Relaxed structures from a DFT study of one Rh atom on free-standing monolayer 1H-MoSe2 with one Se vacancy in the upper face

They can include metastable forms and reference structures, such as a clean host or a free molecule. Learned potentials proposed many of the starting structures, and made any amorphous part.

A slab (Mo27RhSe53, net moment 3 μB), relaxed in r2SCAN+rVV10:
81
Lattice="14.8664 8.5831 0 -14.8664 8.5831 0 0 0 17" pbc="T T F"
Se -1.666 2.869 6.827
Se 1.658 2.878 6.815
Se -11.569 8.587 6.829
Se 11.538 8.574 6.827
Se -1.673 14.274 6.816
Se 1.635 14.292 6.829
Se 0.003 17.153 6.777
Se 4.949 2.857 6.878
Se -6.621 5.715 6.899
Se -3.32 5.716 6.889
Se -0.008 5.739 6.866
Se 3.3 5.729 6.878
Se 6.593 5.719 6.886
Se -8.273 8.575 6.89
Se -4.972 8.571 6.898
Se -1.666 8.58 6.887
Se 1.647 8.588 6.886
Se 4.948 8.587 6.898
Se 8.246 8.584 6.889
Se -6.624 11.429 6.886
Se -3.321 11.427 6.879
Se -0.009 11.435 6.878
Se 3.294 11.444 6.89
Se 6.597 11.443 6.899
Se 9.901 11.439 6.888
Se -4.983 14.287 6.867
Se 4.94 14.303 6.889
Mo 1.622 0.968 8.447
Mo 13.248 9.506 8.432
Mo -0.037 15.261 8.447
Mo -3.297 3.796 8.531
Mo 0.002 3.804 8.493
Mo 3.288 3.809 8.522
Mo 6.595 3.809 8.542
Mo -1.661 6.668 8.539
Mo 1.645 6.675 8.536
Mo 4.945 6.673 8.548
Mo 8.251 6.671 8.539
Mo -9.941 9.531 8.531
Mo -3.316 9.53 8.548
Mo -0.011 9.533 8.542
Mo 9.921 9.524 8.531
Mo -4.968 12.388 8.536
Mo -1.664 12.397 8.523
Mo 1.632 12.41 8.531
Mo -3.303 15.246 8.493
Mo 3.259 15.274 8.512
Mo -8.279 6.673 8.551
Mo -4.966 6.664 8.556
Mo -6.627 9.528 8.552
Mo 3.292 9.541 8.552
Mo 6.602 9.535 8.556
Mo 4.938 12.399 8.551
Mo 8.252 12.391 8.554
Se -1.594 2.787 10.145
Se 11.646 8.554 10.145
Se 1.61 2.807 10.154
Se 4.932 2.854 10.189
Se -6.624 5.716 10.212
Se -3.301 5.697 10.2
Se -0.005 5.697 10.177
Se 3.287 5.706 10.194
Se 6.601 5.718 10.201
Se -11.668 8.594 10.161
Se -8.296 8.582 10.204
Se -4.968 8.576 10.209
Se -1.661 8.574 10.201
Se 1.638 8.577 10.202
Se 4.945 8.581 10.209
Se 8.273 8.576 10.2
Rh 14.793 8.615 10.223
Se -6.619 11.442 10.202
Se -3.308 11.45 10.195
Se 6.594 11.445 10.212
Se 9.923 11.426 10.196
Se -0.016 11.451 10.19
Se 3.276 11.46 10.204
Se -4.946 14.305 10.177
Se 4.908 14.321 10.191
Se -1.636 14.351 10.154
Se 1.58 14.374 10.161

A slab (Mo27RhSe53, net moment 3 μB), relaxed in r2SCAN+rVV10:
81
Lattice="14.8664 8.5831 0 -14.8664 8.5831 0 0 0 17" pbc="T T F"
Rh -0.001 15.157 6.155
Se -0.001 0.129 7.204
Se -1.82 14.24 7.315
Se 1.818 14.24 7.315
Se -1.686 2.848 7.448
Se 1.684 2.849 7.448
Se -11.534 8.616 7.415
Se 11.532 8.616 7.415
Se -4.969 2.873 7.509
Se 4.967 2.873 7.509
Se -9.859 5.722 7.482
Se -6.594 5.725 7.528
Se -3.308 5.721 7.517
Se -0.001 5.718 7.494
Se 3.306 5.721 7.517
Se 6.592 5.725 7.528
Se 9.857 5.722 7.482
Se -8.247 8.59 7.518
Se -4.958 8.577 7.534
Se -1.658 8.575 7.515
Se 1.656 8.575 7.515
Se 4.956 8.577 7.534
Se 8.245 8.59 7.518
Se -6.615 11.441 7.522
Se -3.324 11.42 7.497
Se -0.001 11.435 7.465
Se 3.321 11.42 7.496
Se 6.613 11.441 7.522
Mo 0 15.374 8.907
Mo 13.268 9.449 9.013
Mo -13.27 9.45 9.013
Mo -0.001 3.762 9.102
Mo -11.557 6.721 9.074
Mo 11.555 6.721 9.074
Mo -9.93 9.543 9.147
Mo 9.927 9.543 9.147
Mo -1.643 12.415 9.105
Mo 1.641 12.415 9.105
Mo -6.606 3.816 9.183
Mo -3.298 3.795 9.155
Mo 3.296 3.795 9.155
Mo 6.604 3.816 9.183
Mo -8.254 6.682 9.173
Mo -4.947 6.67 9.191
Mo -1.648 6.66 9.168
Mo 1.645 6.66 9.168
Mo 4.945 6.67 9.191
Mo 8.252 6.682 9.173
Mo -6.61 9.54 9.187
Mo -3.302 9.539 9.178
Mo -0.001 9.545 9.153
Mo 3.3 9.539 9.178
Mo 6.608 9.54 9.187
Mo -4.952 12.407 9.157
Mo 4.95 12.407 9.157
Se -1.559 14.449 10.649
Se 1.558 14.449 10.649
Se -1.597 2.729 10.738
Se 1.595 2.73 10.738
Se -11.677 8.579 10.75
Se -4.938 2.849 10.826
Se 4.936 2.85 10.826
Se -6.611 5.724 10.843
Se -3.282 5.692 10.832
Se -0.001 5.656 10.799
Se 3.28 5.692 10.833
Se 6.609 5.724 10.843
Se -9.957 5.752 10.791
Se 9.955 5.752 10.792
Se -8.289 8.591 10.829
Se -4.949 8.588 10.845
Se -1.639 8.581 10.823
Se 1.637 8.581 10.823
Se 4.947 8.588 10.845
Se 8.286 8.591 10.829
Se 11.674 8.579 10.75
Se -6.595 11.458 10.834
Se -3.273 11.485 10.805
Se -0.001 11.489 10.78
Se 3.271 11.485 10.805
Se 6.592 11.458 10.834

A slab (Mo27RhSe53, net moment 3 μB), relaxed in r2SCAN+rVV10:
81
Lattice="14.8664 8.5831 0 -14.8664 8.5831 0 0 0 17" pbc="T T F"
Rh -11.6 6.696 6.176
Se -0.022 0.012 7.28
Se -11.578 8.766 7.315
Se 1.485 14.226 7.315
Se -1.69 2.854 7.434
Se 1.633 2.898 7.412
Se -9.825 5.672 7.365
Se 11.548 8.618 7.434
Se -1.694 14.302 7.412
Se -4.979 2.874 7.49
Se 4.955 2.903 7.483
Se -6.605 5.741 7.492
Se -3.322 5.728 7.501
Se -0.026 5.742 7.486
Se 3.287 5.737 7.498
Se 6.59 5.742 7.51
Se 9.88 5.734 7.486
Se -8.261 8.619 7.461
Se -4.965 8.595 7.512
Se -1.679 8.587 7.51
Se 1.627 8.582 7.504
Se 4.939 8.584 7.512
Se 8.245 8.595 7.501
Se -3.326 11.45 7.498
Se -0.037 11.423 7.483
Se 3.271 11.427 7.461
Se 6.592 11.432 7.492
Se -6.62 11.465 7.504
Mo -1.575 0.908 9.02
Mo 1.556 0.937 8.974
Mo -11.661 6.732 8.989
Mo -0.034 15.349 8.974
Mo -6.633 3.829 9.146
Mo -3.314 3.802 9.139
Mo -0.026 3.789 9.094
Mo 3.27 3.808 9.128
Mo -8.284 6.724 9.115
Mo 11.571 6.71 9.094
Mo -9.927 9.556 9.108
Mo 9.916 9.551 9.139
Mo -1.664 12.429 9.128
Mo 1.626 12.401 9.108
Mo 4.9 12.395 9.115
Mo 6.591 3.833 9.161
Mo -4.969 6.681 9.165
Mo -1.673 6.674 9.161
Mo 1.629 6.672 9.156
Mo 4.932 6.679 9.17
Mo 8.249 6.694 9.161
Mo -0.025 9.54 9.161
Mo 3.277 9.548 9.154
Mo 6.595 9.544 9.165
Mo -6.631 9.553 9.154
Mo -3.319 9.554 9.17
Mo -4.964 12.418 9.156
Se -1.613 2.759 10.743
Se 1.575 2.755 10.73
Se -10.03 5.79 10.685
Se -11.7 8.578 10.669
Se 11.67 8.599 10.743
Se -1.599 14.424 10.73
Se 1.587 14.425 10.669
Se -4.969 2.868 10.802
Se 4.916 2.856 10.794
Se -6.658 5.743 10.798
Se -3.315 5.7 10.816
Se -0.021 5.678 10.792
Se 3.269 5.698 10.812
Se 6.596 5.736 10.824
Se 9.938 5.761 10.792
Se -8.311 8.598 10.793
Se -4.979 8.595 10.82
Se -1.67 8.585 10.824
Se 1.63 8.584 10.816
Se 4.932 8.597 10.82
Se 8.271 8.602 10.816
Se -6.62 11.461 10.816
Se -3.3 11.485 10.812
Se -0.016 11.48 10.794
Se 3.264 11.48 10.793
Se 6.563 11.477 10.798

A slab (Mo27RhSe53, net moment 3 μB), relaxed in r2SCAN+rVV10:
81
Lattice="14.8664 8.5831 0 -14.8664 8.5831 0 0 0 17" pbc="T T F"
Se -1.672 2.883 6.815
Se 1.652 2.873 6.828
Se -11.553 8.578 6.828
Se 11.556 8.591 6.829
Se 14.851 8.575 6.778
Se -1.649 14.296 6.829
Se 1.66 14.278 6.815
Se 4.952 2.859 6.888
Se -6.607 5.724 6.886
Se -3.314 5.733 6.878
Se -0.006 5.742 6.867
Se 3.307 5.72 6.889
Se 6.607 5.719 6.898
Se 9.913 5.724 6.889
Se -8.26 8.587 6.888
Se -4.961 8.591 6.898
Se -1.661 8.592 6.886
Se 1.653 8.583 6.886
Se 4.959 8.575 6.897
Se 8.26 8.579 6.889
Se -6.61 11.447 6.898
Se -3.307 11.448 6.889
Se -0.004 11.439 6.878
Se 3.308 11.43 6.878
Se 6.611 11.432 6.886
Se 9.904 11.444 6.878
Se 4.97 14.29 6.867
Mo 1.605 0.927 8.433
Mo -1.636 0.973 8.447
Mo 0.024 15.264 8.447
Mo -3.302 3.813 8.522
Mo -0.016 3.807 8.493
Mo 3.283 3.8 8.531
Mo -8.265 6.675 8.539
Mo -4.959 6.677 8.548
Mo -1.659 6.679 8.536
Mo 1.648 6.672 8.539
Mo 11.595 6.695 8.512
Mo -9.934 9.527 8.531
Mo -0.002 9.537 8.542
Mo 3.303 9.534 8.548
Mo 9.928 9.535 8.531
Mo -1.645 12.414 8.531
Mo 1.651 12.401 8.522
Mo 4.955 12.391 8.536
Mo 8.258 12.397 8.542
Mo 3.289 15.25 8.493
Mo 6.601 3.811 8.554
Mo 4.953 6.668 8.555
Mo 8.266 6.677 8.551
Mo -6.616 9.539 8.555
Mo -3.305 9.545 8.552
Mo 6.613 9.532 8.552
Mo -4.951 12.403 8.551
Se 1.581 2.791 10.145
Se -11.658 8.558 10.145
Rh 0.058 0.033 10.222
Se -1.625 2.812 10.155
Se 4.93 2.847 10.196
Se -4.945 2.858 10.189
Se -6.615 5.722 10.201
Se -3.301 5.711 10.194
Se -0.009 5.701 10.177
Se 3.287 5.701 10.2
Se 6.611 5.72 10.212
Se 9.945 5.742 10.19
Se -8.286 8.58 10.2
Se -4.959 8.585 10.209
Se -1.652 8.582 10.202
Se 1.647 8.578 10.201
Se 4.955 8.58 10.209
Se 8.283 8.586 10.203
Se 11.653 8.599 10.161
Se -6.608 11.449 10.212
Se 6.606 11.445 10.202
Se -3.289 11.464 10.203
Se 0.003 11.455 10.189
Se 3.295 11.453 10.194
Se 4.932 14.309 10.177
Se -1.593 14.377 10.161
Se 1.623 14.354 10.154

A slab (Mo27RhSe53, net moment 3 μB), relaxed in r2SCAN+rVV10:
81
Lattice="14.8664 8.5831 0 -14.8664 8.5831 0 0 0 17" pbc="T T F"
Se 0.573 16.826 6.415
Se -11.183 8.486 6.795
Se 1.692 2.841 6.897
Se -1.838 3.024 6.87
Se 1.79 14.158 6.917
Se -0.026 5.811 7.018
Se 11.296 8.596 6.974
Se -9.867 11.447 7.038
Se 5.09 14.218 7.025
Se -1.646 14.4 6.99
Se -6.567 5.721 7.103
Se 3.281 5.717 7.075
Se 6.575 5.723 7.104
Se 9.861 5.735 7.094
Se -3.34 5.769 7.109
Se -8.111 8.574 7.063
Se -4.906 8.62 7.109
Se -1.656 8.621 7.1
Se 1.633 8.598 7.102
Se 4.907 8.561 7.12
Se 8.136 8.572 7.113
Se 3.32 11.395 7.083
Se 6.595 11.404 7.117
Se 9.808 11.44 7.124
Se -6.588 11.457 7.091
Se -3.29 11.494 7.088
Se -0.016 11.465 7.071
Rh -0.308 1.361 7.775
Mo -12.838 9.259 8.376
Mo 0.214 15.351 8.404
Mo -0.067 3.888 8.6
Mo -11.455 6.646 8.581
Mo 3.29 3.755 8.666
Mo -8.213 6.674 8.731
Mo -1.653 6.698 8.746
Mo 1.618 6.665 8.733
Mo 11.512 6.785 8.698
Mo -9.811 9.504 8.668
Mo -8.261 12.389 8.74
Mo -4.952 12.419 8.748
Mo 1.671 12.402 8.701
Mo 4.957 12.373 8.745
Mo -1.633 12.506 8.7
Mo -3.385 3.842 8.753
Mo 4.909 6.648 8.765
Mo -4.952 6.719 8.776
Mo 8.207 6.678 8.771
Mo 3.273 9.529 8.773
Mo 6.533 9.515 8.797
Mo 9.757 9.524 8.787
Mo -6.552 9.56 8.761
Mo -3.276 9.592 8.766
Mo -0.01 9.571 8.753
Mo 12.622 9.581 8.764
Mo 8.215 12.41 8.782
Se 1.571 2.596 10.109
Se 1.67 14.44 10.231
Se -1.474 14.574 10.206
Se -1.704 2.897 10.341
Se -11.503 8.507 10.289
Se -9.944 11.405 10.346
Se 3.241 5.624 10.374
Se -9.907 5.726 10.351
Se -6.609 5.748 10.43
Se -3.313 5.742 10.416
Se -0.014 5.675 10.381
Se 6.565 5.691 10.421
Se 9.923 5.74 10.384
Se 4.882 8.544 10.446
Se -8.219 8.588 10.389
Se -4.916 8.631 10.436
Se -1.641 8.608 10.418
Se 1.615 8.57 10.412
Se 6.561 11.444 10.442
Se -6.601 11.468 10.414
Se -3.253 11.544 10.397
Se -0.009 11.528 10.375
Se 3.275 11.468 10.408
Se 9.848 11.46 10.43
Se 8.151 8.554 10.466
Se 11.412 8.506 10.585

A slab (Mo27RhSe53, net moment 3 μB), relaxed in r2SCAN+rVV10:
81
Lattice="14.8664 8.5831 0 -14.8664 8.5831 0 0 0 17" pbc="T T F"
Se -1.843 3.556 6.541
Se 0.302 16.725 6.577
Se 1.73 2.918 6.763
Se -11.391 8.496 6.839
Se 0.013 6.002 6.904
Rh -0.498 1.742 7.018
Se 3.316 5.773 7.015
Se -3.393 5.921 7.042
Se 11.561 8.502 6.999
Se -9.868 11.439 7.006
Se 9.858 11.445 7.007
Se -1.668 14.206 7.04
Se 1.679 14.155 7.011
Se -6.614 5.734 7.095
Se 6.606 5.719 7.077
Se -8.213 8.571 7.077
Se -4.973 8.636 7.131
Se 4.957 8.592 7.096
Se 8.251 8.565 7.07
Se -1.677 8.685 7.109
Se 1.666 8.659 7.102
Se -6.606 11.436 7.106
Se -3.316 11.444 7.135
Se -0.007 11.433 7.125
Se 3.316 11.42 7.11
Se 6.597 11.428 7.086
Se -4.988 14.256 7.073
Se 4.996 14.253 7.054
Mo -13.14 9.345 8.312
Mo -0.037 4.035 8.386
Mo 3.287 3.798 8.585
Mo -3.361 3.906 8.571
Mo 13.319 9.133 8.601
Mo 3.289 15.247 8.626
Mo 0.02 15.251 8.574
Mo 6.586 3.804 8.726
Mo -8.273 6.672 8.739
Mo -1.652 6.74 8.692
Mo 1.646 6.706 8.689
Mo 4.946 6.669 8.725
Mo 8.262 6.662 8.737
Mo -9.939 9.513 8.655
Mo 6.618 9.528 8.746
Mo 9.955 9.529 8.668
Mo 8.256 12.386 8.724
Mo -3.317 15.212 8.699
Mo -4.991 6.724 8.772
Mo -6.629 9.55 8.781
Mo 3.323 9.541 8.778
Mo -3.324 9.565 8.805
Mo 0 9.555 8.785
Mo -4.976 12.393 8.778
Mo -1.649 12.394 8.781
Mo 1.66 12.368 8.768
Mo 4.959 12.386 8.755
Se -1.597 2.736 9.976
Se 1.488 2.715 9.989
Se -11.726 8.589 10.227
Se 4.857 2.841 10.312
Se -4.883 2.868 10.312
Se 3.261 5.642 10.318
Se -3.287 5.699 10.342
Se -0.012 5.675 10.29
Se 1.61 14.396 10.321
Se -6.632 5.706 10.406
Se 6.589 5.713 10.388
Se 9.914 5.729 10.406
Se 11.614 8.543 10.369
Se -8.337 8.589 10.385
Se -1.655 8.576 10.428
Se 1.662 8.555 10.414
Se 4.976 8.554 10.413
Se 8.317 8.596 10.364
Se 6.626 11.437 10.405
Se -6.657 11.457 10.429
Se 3.319 11.451 10.44
Se 4.901 14.332 10.365
Se -1.589 14.407 10.35
Se -4.986 8.599 10.459
Se -3.312 11.476 10.457
Se 0.007 11.453 10.452

A slab (Mo27RhSe53, net moment 3 μB), relaxed in r2SCAN+rVV10:
81
Lattice="14.8664 8.5831 0 -14.8664 8.5831 0 0 0 17" pbc="T T F"
Rh -0.001 2.025 6.317
Se -1.966 2.919 7.083
Se 1.965 2.918 7.083
Se -0.001 16.987 7.078
Se -0.001 5.759 7.229
Se -11.5 8.567 7.18
Se 11.499 8.567 7.18
Se -1.655 14.237 7.241
Se 1.653 14.238 7.241
Se -3.368 5.764 7.308
Se 3.366 5.763 7.308
Se -8.241 8.585 7.342
Se -1.667 8.598 7.318
Se 1.665 8.598 7.318
Se 8.239 8.585 7.342
Se -3.312 11.428 7.339
Se -0.001 11.426 7.322
Se 3.309 11.428 7.339
Se -9.827 11.46 7.331
Se 9.825 11.46 7.331
Se -4.973 14.289 7.321
Se 4.971 14.289 7.321
Se -6.628 5.729 7.36
Se 6.626 5.729 7.36
Se -4.973 8.593 7.364
Se 4.971 8.593 7.364
Se -6.591 11.444 7.362
Se 6.589 11.444 7.362
Mo -0.001 3.741 8.73
Mo -13.231 9.517 8.686
Mo 13.229 9.518 8.686
Mo -0.002 15.251 8.832
Mo -1.667 6.665 8.936
Mo 1.665 6.665 8.936
Mo -3.263 15.275 8.898
Mo 3.261 15.275 8.898
Mo -3.36 3.84 8.956
Mo 3.358 3.84 8.956
Mo -8.279 6.686 9.004
Mo -4.973 6.683 9.014
Mo 4.971 6.683 9.014
Mo 8.277 6.686 9.004
Mo -9.932 9.532 8.954
Mo -6.616 9.545 9.025
Mo -3.303 9.536 9.007
Mo -0.001 9.525 8.978
Mo 3.301 9.536 9.007
Mo 6.614 9.545 9.025
Mo 9.931 9.531 8.954
Mo -8.229 12.405 9.02
Mo -4.937 12.4 9.007
Mo -1.648 12.396 8.972
Mo 1.646 12.396 8.972
Mo 4.935 12.4 9.007
Mo 8.227 12.405 9.02
Se -1.58 2.769 10.41
Se 1.578 2.768 10.41
Se -0.001 5.6 10.497
Se -11.742 8.612 10.507
Se 11.741 8.612 10.507
Se -3.284 5.714 10.636
Se 3.282 5.714 10.636
Se -9.985 5.763 10.622
Se 9.982 5.763 10.622
Se -1.639 8.543 10.632
Se 1.637 8.543 10.632
Se -9.922 11.431 10.639
Se -0.001 11.442 10.635
Se 9.92 11.431 10.639
Se -1.599 14.388 10.565
Se 1.597 14.388 10.565
Se -6.632 5.734 10.676
Se 6.63 5.734 10.676
Se -8.313 8.595 10.657
Se -4.957 8.587 10.677
Se 4.955 8.587 10.677
Se 8.31 8.595 10.657
Se -6.586 11.457 10.683
Se -3.278 11.455 10.66
Se 3.276 11.455 10.66
Se 6.584 11.457 10.683

A slab (Mo27RhSe53, net moment 3 μB), relaxed in r2SCAN+rVV10:
81
Lattice="14.8664 8.5831 0 -14.8664 8.5831 0 0 0 17" pbc="T T F"
Se 1.843 3.552 6.541
Se -0.302 16.719 6.577
Se -1.73 2.912 6.765
Se 11.392 8.491 6.841
Se -0.013 5.996 6.905
Rh 0.498 1.737 7.014
Se -3.316 5.767 7.017
Se 3.394 5.915 7.042
Se -11.56 8.496 6.999
Se -9.857 11.44 7.007
Se 9.869 11.433 7.009
Se -1.678 14.15 7.012
Se 1.67 14.2 7.04
Se -6.605 5.714 7.079
Se 6.616 5.729 7.096
Se -8.25 8.56 7.071
Se -4.956 8.586 7.097
Se 4.974 8.63 7.132
Se 8.215 8.566 7.078
Se -1.666 8.653 7.103
Se 1.677 8.679 7.109
Se -6.596 11.423 7.087
Se -3.315 11.414 7.111
Se 0.008 11.427 7.125
Se 3.317 11.438 7.136
Se 6.607 11.43 7.107
Se -4.995 14.248 7.055
Se 4.989 14.25 7.073
Mo 13.142 9.339 8.313
Mo 0.037 4.029 8.387
Mo -3.287 3.792 8.587
Mo 3.362 3.9 8.571
Mo -13.318 9.131 8.6
Mo -3.288 15.241 8.627
Mo -0.019 15.245 8.574
Mo -8.262 6.657 8.738
Mo -4.945 6.663 8.726
Mo -1.646 6.701 8.69
Mo 1.652 6.734 8.693
Mo 8.274 6.666 8.74
Mo -9.955 9.523 8.668
Mo -6.617 9.523 8.747
Mo 9.941 9.508 8.657
Mo -8.255 12.381 8.725
Mo 8.281 12.382 8.728
Mo 3.317 15.207 8.699
Mo 4.992 6.717 8.773
Mo -3.322 9.536 8.779
Mo 0.001 9.55 8.786
Mo 6.631 9.544 8.782
Mo 3.324 9.558 8.805
Mo -4.958 12.381 8.756
Mo -1.659 12.363 8.768
Mo 1.65 12.388 8.781
Mo 4.976 12.387 8.778
Se -1.488 2.709 9.991
Se 1.597 2.731 9.977
Se 11.728 8.584 10.229
Se -4.857 2.836 10.314
Se 4.882 2.862 10.312
Se -3.261 5.637 10.32
Se 0.012 5.669 10.29
Se 3.288 5.693 10.343
Se -1.607 14.391 10.321
Se -9.914 5.724 10.406
Se -6.589 5.708 10.389
Se 6.633 5.7 10.407
Se -11.614 8.537 10.368
Se -4.975 8.549 10.414
Se -8.317 8.591 10.365
Se -1.661 8.55 10.415
Se 1.655 8.57 10.429
Se 8.338 8.583 10.386
Se -6.625 11.431 10.406
Se -3.317 11.446 10.441
Se 6.657 11.452 10.43
Se -4.899 14.326 10.366
Se 1.591 14.4 10.35
Se 4.987 8.593 10.459
Se -0.005 11.448 10.452
Se 3.313 11.47 10.457

A slab (Mo27RhSe53, net moment 3 μB), relaxed in r2SCAN+rVV10:
81
Lattice="14.8664 8.5831 0 -14.8664 8.5831 0 0 0 17" pbc="T T F"
Rh 1.733 1.005 6.155
Se 14.749 8.521 7.205
Se 1.618 3.039 7.314
Se -11.429 8.473 7.315
Se -1.701 2.873 7.415
Se 11.551 8.62 7.449
Se -1.631 14.285 7.448
Se 1.632 14.265 7.414
Se 4.957 2.867 7.465
Se -6.607 5.719 7.522
Se -3.323 5.732 7.517
Se 6.605 5.732 7.515
Se 9.909 5.726 7.495
Se -0.032 5.769 7.482
Se 3.309 5.752 7.496
Se -8.235 8.581 7.497
Se -4.956 8.586 7.534
Se -1.667 8.596 7.528
Se 1.645 8.592 7.522
Se 4.954 8.589 7.533
Se 8.253 8.588 7.517
Se -6.604 11.445 7.515
Se -3.307 11.444 7.517
Se -0.01 11.43 7.508
Se 3.298 11.431 7.517
Se 6.606 11.432 7.528
Se 9.889 11.451 7.509
Se 4.976 14.261 7.482
Mo 1.544 0.896 8.908
Mo -1.555 0.953 9.013
Mo 0.042 15.352 9.013
Mo -3.306 3.799 9.147
Mo -0.049 3.8 9.074
Mo 3.287 3.799 9.104
Mo 11.602 6.704 9.102
Mo -9.937 9.539 9.105
Mo 1.632 12.412 9.147
Mo 3.263 15.232 9.074
Mo 6.594 3.812 9.153
Mo -8.276 6.677 9.157
Mo -4.964 6.675 9.187
Mo -1.666 6.68 9.173
Mo 1.64 6.669 9.157
Mo 4.949 6.674 9.178
Mo 8.269 6.681 9.168
Mo -6.617 9.54 9.178
Mo -3.309 9.55 9.191
Mo -0.008 9.54 9.183
Mo 3.294 9.538 9.187
Mo 6.611 9.533 9.191
Mo 9.926 9.543 9.155
Mo -4.951 12.412 9.168
Mo -1.644 12.415 9.155
Mo 4.947 12.391 9.173
Mo 8.253 12.397 9.183
Se 1.567 2.71 10.649
Se -11.74 8.593 10.65
Se -1.598 2.768 10.75
Se 11.699 8.602 10.738
Se -1.572 14.421 10.738
Se 1.593 14.407 10.749
Se 4.91 2.84 10.781
Se -4.942 2.853 10.826
Se -6.632 5.729 10.834
Se -3.302 5.696 10.829
Se -0.009 5.67 10.791
Se 3.278 5.676 10.805
Se 6.61 5.713 10.823
Se 9.963 5.757 10.799
Se -8.317 8.592 10.805
Se -4.969 8.589 10.845
Se -1.658 8.581 10.843
Se 1.641 8.566 10.834
Se 4.949 8.576 10.844
Se 8.29 8.58 10.833
Se 6.598 11.447 10.843
Se -6.619 11.459 10.823
Se -3.295 11.48 10.833
Se -0.005 11.468 10.826
Se 3.277 11.467 10.829
Se 4.901 14.331 10.791

A slab (Mo27RhSe53, net moment 3 μB), relaxed in r2SCAN+rVV10:
81
Lattice="14.8664 8.5831 0 -14.8664 8.5831 0 0 0 17" pbc="T T F"
Se -1.859 14.249 6.747
Se 1.856 14.249 6.747
Se -1.656 2.913 6.816
Se 1.653 2.914 6.816
Se -11.526 8.612 6.814
Se 11.523 8.612 6.814
Se -3.475 11.372 6.782
Se 3.472 11.372 6.782
Se -4.925 2.895 6.868
Se 4.922 2.895 6.868
Se -9.818 5.717 6.856
Se -6.569 5.736 6.871
Se 6.566 5.736 6.871
Se 9.815 5.717 6.856
Se -3.284 5.764 6.878
Se -0.002 5.761 6.888
Se 3.281 5.765 6.878
Se -8.258 8.602 6.868
Se -4.979 8.576 6.888
Se -1.646 8.641 6.884
Se 1.643 8.641 6.884
Se 4.976 8.576 6.888
Se 8.254 8.602 6.868
Se -6.687 11.443 6.868
Se 6.684 11.443 6.868
Se -0.002 11.601 6.914
Se -0.001 17.086 7.04
Mo -1.696 1.012 8.443
Mo 1.692 1.012 8.442
Mo -0.002 13.918 8.422
Mo -6.563 3.834 8.534
Mo -3.274 3.849 8.525
Mo -0.002 3.814 8.516
Mo 3.271 3.849 8.525
Mo 6.56 3.834 8.534
Mo -11.465 6.724 8.474
Mo -8.217 6.69 8.526
Mo -4.943 6.681 8.545
Mo -1.65 6.728 8.54
Mo 1.647 6.728 8.54
Mo 4.94 6.681 8.545
Mo 8.214 6.69 8.527
Mo 11.462 6.724 8.474
Mo -6.634 9.549 8.539
Mo 6.631 9.549 8.539
Mo -9.921 9.565 8.515
Mo -3.339 9.555 8.538
Mo -0.002 9.622 8.522
Mo 3.336 9.555 8.538
Mo 9.918 9.565 8.515
Mo -5.038 12.38 8.523
Mo -2.005 12.362 8.485
Mo 2.002 12.362 8.485
Mo 5.035 12.38 8.523
Rh -0.001 16.205 9.237
Se -0.001 11.688 10.04
Se -1.614 2.823 10.173
Se 1.611 2.823 10.173
Se -4.914 2.881 10.186
Se 4.91 2.881 10.186
Se -9.861 5.739 10.161
Se -6.585 5.734 10.203
Se -3.276 5.744 10.202
Se -0.002 5.735 10.178
Se 3.273 5.744 10.202
Se 6.582 5.734 10.203
Se 9.858 5.739 10.161
Se -11.604 8.61 10.154
Se -8.282 8.599 10.189
Se -4.977 8.584 10.197
Se 4.974 8.584 10.197
Se 8.279 8.599 10.189
Se 11.601 8.61 10.154
Se -1.636 8.656 10.189
Se 1.633 8.656 10.189
Se -6.676 11.453 10.198
Se 6.673 11.453 10.198
Se -1.794 14.375 10.204
Se 1.791 14.375 10.204
Se -3.448 11.418 10.253
Se 3.445 11.418 10.253
